Relaxed structures: I41/amd MoB(001) on P63mc ZnO(10-10)

5 cells of MoB(001) on 3 of ZnO(10-10), with [010] along [1-210]; the film is strained by +3.8% and +0.2% in the plane and −1.3% along its normal. The learned potential PET-MAD placed the film on the substrate, for up to three pairs of terminations. DFT then relaxed up to 6 Å on each side of the interface, with the rest of the substrate held and the rest of the film rigid, and the same atoms of each slab alone.

The interface (30 B, 30 Mo, 48 O and 48 Zn atoms), relaxed in r2SCAN+rVV10:
156
Lattice="3.232 0 0 0 15.6056 0 0 0 48" pbc="T T F"
O 1.613 3.217 7.291
O 1.613 8.418 7.291
O 1.613 13.62 7.291
Zn 1.609 5.027 7.615
Zn 1.609 10.229 7.615
Zn 1.609 15.431 7.615
Zn 3.229 2.608 8.093
Zn 3.229 7.809 8.093
Zn 3.229 13.011 8.093
O 3.225 0.644 8.22
O 3.225 5.846 8.22
O 3.225 11.047 8.22
O 3.231 3.235 10.049
O 3.231 8.436 10.049
O 3.231 13.638 10.049
Zn 3.231 5.194 10.122
Zn 3.231 10.396 10.122
Zn 3.231 15.598 10.122
O 1.615 0.644 10.999
Zn 1.615 2.624 10.967
O 1.615 5.846 10.999
Zn 1.615 7.826 10.967
O 1.615 11.048 10.999
Zn 1.615 13.028 10.967
Zn 1.616 0.002 12.853
O 1.616 3.228 12.853
Zn 1.616 5.204 12.853
O 1.616 8.43 12.853
Zn 1.616 10.406 12.853
O 1.616 13.632 12.853
O 0 0.627 13.786
Zn 0 2.603 13.786
O 0 5.829 13.786
Zn 0 7.805 13.786
O 0 11.031 13.786
Zn 0 13.007 13.786
Zn 0 0.002 15.652
O 0 3.228 15.652
Zn 0 5.204 15.652
O 0 8.43 15.652
Zn 0 10.406 15.652
O 0 13.632 15.652
O 1.616 0.627 16.585
Zn 1.616 2.603 16.585
O 1.616 5.829 16.585
Zn 1.616 7.805 16.585
O 1.616 11.031 16.585
Zn 1.616 13.007 16.585
Zn 1.616 0.002 18.451
O 1.616 3.228 18.451
Zn 1.616 5.204 18.451
O 1.616 8.43 18.451
Zn 1.616 10.406 18.451
O 1.616 13.632 18.451
O 0 0.627 19.384
Zn 0 2.603 19.384
O 0 5.829 19.384
Zn 0 7.805 19.384
O 0 11.031 19.384
Zn 0 13.007 19.384
Zn 0 0.002 21.25
O 0 3.228 21.25
Zn 0 5.204 21.25
O 0 8.43 21.25
Zn 0 10.406 21.25
O 0 13.632 21.25
O 1.616 0.627 22.183
Zn 1.616 2.603 22.183
O 1.616 5.829 22.183
Zn 1.616 7.805 22.183
O 1.616 11.031 22.183
Zn 1.616 13.007 22.183
O 1.615 8.42 24.021
Zn 1.615 10.377 24.015
O 1.616 13.709 24.011
Zn 1.616 0.085 24.08
O 1.615 3.204 24.064
Zn 1.615 5.183 24.072
Zn 3.231 7.726 24.897
O 3.231 11.091 24.878
Zn 0 13.063 24.879
Zn 3.232 2.641 25.039
O 3.231 5.776 25.042
O 3.232 0.647 25.072
O 3.231 8.494 26.66
Zn 3.231 10.433 26.685
O 0 13.509 26.791
O 3.231 3.369 26.89
Zn 3.231 15.491 26.928
Zn 3.231 5.404 27.028
Zn 1.615 8.226 27.712
O 1.615 10.727 27.735
Zn 1.616 12.774 27.682
O 1.615 0.632 27.773
Zn 1.615 2.599 27.752
O 1.615 6.246 27.824
B 3.23 8.495 29.689
B 3.23 2.296 29.771
B 3.23 11.744 29.822
B 3.231 14.727 29.823
B 3.231 5.292 29.895
Mo 1.614 10.171 29.912
Mo 1.614 0.685 29.951
Mo 1.615 6.819 29.985
Mo 1.614 3.804 30.241
Mo 1.614 13.237 30.267
Mo 3.23 8.51 31.923
Mo 3.23 2.211 32.017
Mo 3.23 11.566 32.017
Mo 3.23 14.835 32.045
Mo 3.23 5.437 32.052
B 1.614 3.825 32.64
B 1.614 6.975 32.63
B 1.614 10.048 32.616
B 1.614 13.193 32.63
B 1.614 0.712 32.681
B 1.614 8.515 33.647
B 1.614 2.272 33.697
B 1.614 5.402 33.717
B 1.614 11.623 33.69
B 1.614 14.75 33.715
Mo 3.23 0.716 34.429
Mo 3.23 3.825 34.396
Mo 3.23 6.976 34.394
Mo 3.23 10.058 34.391
Mo 3.23 13.185 34.396
Mo 1.614 2.271 36.156
Mo 1.614 5.392 36.156
Mo 1.614 8.513 36.156
Mo 1.614 11.634 36.156
Mo 1.614 14.755 36.156
B 3.23 0.709 36.83
B 3.23 3.83 36.83
B 3.23 6.951 36.83
B 3.23 10.072 36.83
B 3.23 13.193 36.83
B 1.616 0.708 37.923
B 1.616 3.829 37.923
B 1.616 6.95 37.923
B 1.616 10.071 37.923
B 1.616 13.192 37.923
Mo 0.001 2.269 38.525
Mo 0.001 5.39 38.525
Mo 0.001 8.511 38.525
Mo 0.001 11.632 38.525
Mo 0.001 14.753 38.525
Mo 1.616 0.709 40.409
Mo 1.616 3.83 40.409
Mo 1.616 6.951 40.409
Mo 1.616 10.072 40.409
Mo 1.616 13.194 40.409
B 0.002 2.273 40.733
B 0.002 5.394 40.733
B 0.002 8.515 40.733
B 0.002 11.636 40.733
B 0.002 14.758 40.733

The strained slab of I41/amd MoB(001) alone (30 B and 30 Mo atoms), relaxed in r2SCAN+rVV10:
60
Lattice="3.232 0 0 0 15.6056 0 0 0 24" pbc="T T F"
B 3.23 2.265 6.5
B 3.23 5.386 6.5
B 3.23 8.508 6.5
B 3.23 11.629 6.5
B 3.23 14.75 6.5
Mo 1.614 0.705 6.892
Mo 1.614 3.826 6.892
Mo 1.614 6.947 6.892
Mo 1.614 10.068 6.892
Mo 1.614 13.189 6.892
Mo 3.23 2.265 8.733
Mo 3.23 5.386 8.733
Mo 3.23 8.508 8.733
Mo 3.23 11.629 8.733
Mo 3.23 14.75 8.733
B 1.614 0.705 9.381
B 1.614 3.826 9.381
B 1.614 6.947 9.381
B 1.614 10.068 9.381
B 1.614 13.189 9.381
B 1.614 2.265 10.425
B 1.614 5.386 10.425
B 1.614 8.508 10.425
B 1.614 11.629 10.425
B 1.614 14.75 10.425
Mo 3.23 0.705 11.112
Mo 3.23 3.826 11.112
Mo 3.23 6.947 11.112
Mo 3.23 10.068 11.112
Mo 3.23 13.189 11.112
Mo 1.614 2.266 12.876
Mo 1.614 5.387 12.876
Mo 1.614 8.508 12.876
Mo 1.614 11.629 12.876
Mo 1.614 14.75 12.876
B 3.23 0.703 13.55
B 3.23 3.825 13.55
B 3.23 6.946 13.55
B 3.23 10.067 13.55
B 3.23 13.188 13.55
B 1.616 0.702 14.643
B 1.616 3.824 14.643
B 1.616 6.945 14.643
B 1.616 10.066 14.643
B 1.616 13.187 14.643
Mo 0.001 2.264 15.245
Mo 0.001 5.385 15.245
Mo 0.001 8.506 15.245
Mo 0.001 11.627 15.245
Mo 0.001 14.748 15.245
Mo 1.616 0.704 17.129
Mo 1.616 3.825 17.129
Mo 1.616 6.946 17.129
Mo 1.616 10.067 17.129
Mo 1.616 13.188 17.129
B 0.002 2.268 17.453
B 0.002 5.389 17.453
B 0.002 8.51 17.453
B 0.002 11.631 17.453
B 0.002 14.752 17.453
